Relaxed surfaces of Sn2Te3 (Pnma)

Miller indices refer to the conventional cell with roughly a = 10.1 Å, b = 4.2 Å, c = 16.0 Å. A slab's termination, or an adsorbate's site, needn't be the most stable one. Unless it was free, the lattice is the bulk crystal's, which may come from another functional.

A (001) slab (8 Sn and 12 Te atoms), relaxed in r2SCAN:
20
Lattice="4.2736 0 0 0 10.1826 0 0 0 28.8844" pbc="T T F"
Te 3.205 7.106 7.164
Sn 1.068 5.321 8.209
Te 1.068 0.194 8.668
Sn 3.205 8.577 9.669
Te 3.205 3.421 10.288
Te 1.068 6.767 10.752
Sn 1.068 1.575 11.271
Te 3.205 9.961 12.276
Sn 3.205 4.76 12.973
Te 1.068 2.905 13.873
Te 1.068 7.996 15.011
Sn 3.205 9.851 15.912
Te 3.205 4.869 16.609
Sn 1.068 6.667 17.614
Te 1.068 1.676 18.132
Te 3.205 8.512 18.597
Sn 3.205 3.486 19.216
Te 1.068 5.286 20.216
Sn 1.068 0.23 20.675
Te 3.205 2.015 21.72

A (102) slab (16 Sn and 24 Te atoms), relaxed in r2SCAN with the first 18 atoms held:
40
Lattice="4.2736 0 0 0 25.7406 0 0 0 25.0972" pbc="T T F"
Te 3.205 20.557 10.29
Sn 3.205 4.519 10.443
Te 1.068 13.237 10.612
Te 1.068 8.336 10.792
Sn 3.205 15.298 10.932
Te 1.068 24.008 10.963
Sn 3.205 10.368 11.201
Te 1.068 17.352 11.248
Te 3.205 1.813 11.73
Te 1.068 4.671 13.368
Te 3.205 14.872 13.849
Sn 1.068 21.856 13.897
Te 3.205 8.216 14.135
Sn 1.068 16.926 14.166
Te 3.205 23.889 14.305
Te 3.205 18.988 14.485
Sn 1.068 1.965 14.654
Te 1.068 11.668 14.807
Te 3.205 7.076 7.117
Te 1.068 22.365 7.146
Sn 1.068 13.688 7.73
Te 3.205 0.166 7.893
Sn 1.068 8.751 8.023
Te 3.205 15.74 8.042
Te 3.205 10.926 8.196
Sn 1.068 19.686 8.466
Te 1.068 3.656 8.584
Sn 3.205 23.214 9.026
Sn 1.068 0.994 9.795
Sn 3.205 5.49 15.302
Sn 1.068 9.011 16.072
Te 3.205 2.828 16.513
Sn 3.205 12.538 16.631
Te 1.068 21.299 16.901
Te 1.068 16.484 17.055
Sn 3.205 23.473 17.074
Te 1.068 6.318 17.204
Sn 3.205 18.537 17.367
Te 3.205 9.86 17.951
Te 1.068 25.148 17.981

A (103) slab (24 Sn and 36 Te atoms), relaxed in r2SCAN with the first 44 atoms held:
60
Lattice="4.2736 0 0 0 34.3657 0 0 0 32.3689" pbc="T T F"
Sn 1.068 20.835 11.489
Sn 3.205 24.425 11.466
Sn 1.068 28.044 11.573
Sn 3.205 31.634 11.55
Sn 1.068 14.944 11.805
Te 3.205 17.017 11.838
Te 3.205 12.23 12.904
Te 3.205 8.067 13.024
Sn 1.068 10.145 12.962
Te 3.205 22.064 13.158
Te 1.068 25.58 13.194
Te 3.205 29.206 13.306
Te 1.068 32.314 14.399
Te 3.205 1.574 14.51
Te 1.068 5.089 14.546
Sn 3.205 17.009 14.742
Te 1.068 19.086 14.681
Te 1.068 14.924 14.801
Te 1.068 10.137 15.866
Sn 3.205 12.209 15.9
Sn 3.205 33.476 16.131
Sn 1.068 2.729 16.238
Sn 3.205 6.319 16.215
Sn 1.068 29.886 16.154
Sn 1.068 23.996 16.469
Te 3.205 26.069 16.503
Sn 1.068 19.196 17.627
Te 3.205 21.281 17.568
Te 3.205 17.119 17.688
Te 3.205 31.116 17.823
Te 1.068 0.266 17.858
Te 3.205 3.891 17.97
Te 1.068 7 19.063
Te 3.205 10.625 19.175
Te 1.068 14.141 19.211
Te 1.068 28.138 19.345
Sn 3.205 26.06 19.406
Te 1.068 23.975 19.465
Te 1.068 19.188 20.531
Sn 3.205 21.261 20.564
Sn 1.068 4.571 20.819
Sn 3.205 8.162 20.796
Sn 1.068 11.78 20.903
Sn 3.205 15.371 20.88
Te 3.205 8.054 7.143
Sn 1.068 6.03 7.174
Te 1.068 23.264 9.749
Te 3.205 26.882 9.852
Te 1.068 30.429 9.89
Te 1.068 10.141 10.037
Te 1.068 5.983 10.101
Sn 3.205 8.062 10.078
Te 3.205 26.064 22.332
Sn 1.068 28.143 22.291
Te 3.205 30.222 22.268
Te 3.205 5.776 22.479
Te 1.068 9.323 22.517
Te 3.205 12.941 22.62
Te 1.068 28.151 25.226
Sn 3.205 30.175 25.195

A (101) slab (16 Sn and 24 Te atoms), relaxed in r2SCAN:
40
Lattice="4.2736 0 0 0 18.749 0 0 0 33.5711" pbc="T T F"
Sn 1.068 10.552 7.142
Te 3.205 12.323 8.119
Te 1.068 18.714 9.533
Te 1.068 9.042 9.655
Sn 1.068 15.742 10.026
Sn 3.205 10.845 10.679
Te 3.205 3.115 11.358
Sn 3.205 0.192 11.57
Te 1.068 12.681 11.655
Te 3.205 16.036 12.025
Te 1.068 6.126 13.287
Te 3.205 9.453 13.268
Sn 1.068 3.229 13.415
Te 1.068 0.315 13.664
Sn 1.068 11.279 14.264
Te 3.205 13.123 15.252
Sn 3.205 6.257 15.363
Te 3.205 3.304 15.536
Sn 1.068 16.05 15.744
Te 1.068 9.818 16.774
Te 3.205 17.832 16.797
Sn 3.205 11.601 17.827
Te 1.068 5.598 18.035
Sn 1.068 2.645 18.208
Te 1.068 14.528 18.319
Sn 3.205 16.371 19.307
Te 3.205 8.587 19.907
Sn 3.205 5.672 20.156
Te 3.205 2.775 20.284
Te 1.068 18.198 20.303
Te 1.068 11.614 21.546
Te 3.205 14.97 21.916
Sn 1.068 8.709 22.001
Te 1.068 5.787 22.213
Sn 1.068 16.806 22.892
Sn 3.205 11.908 23.545
Te 3.205 18.609 23.916
Te 3.205 8.936 24.038
Te 1.068 15.328 25.452
Sn 3.205 17.099 26.429
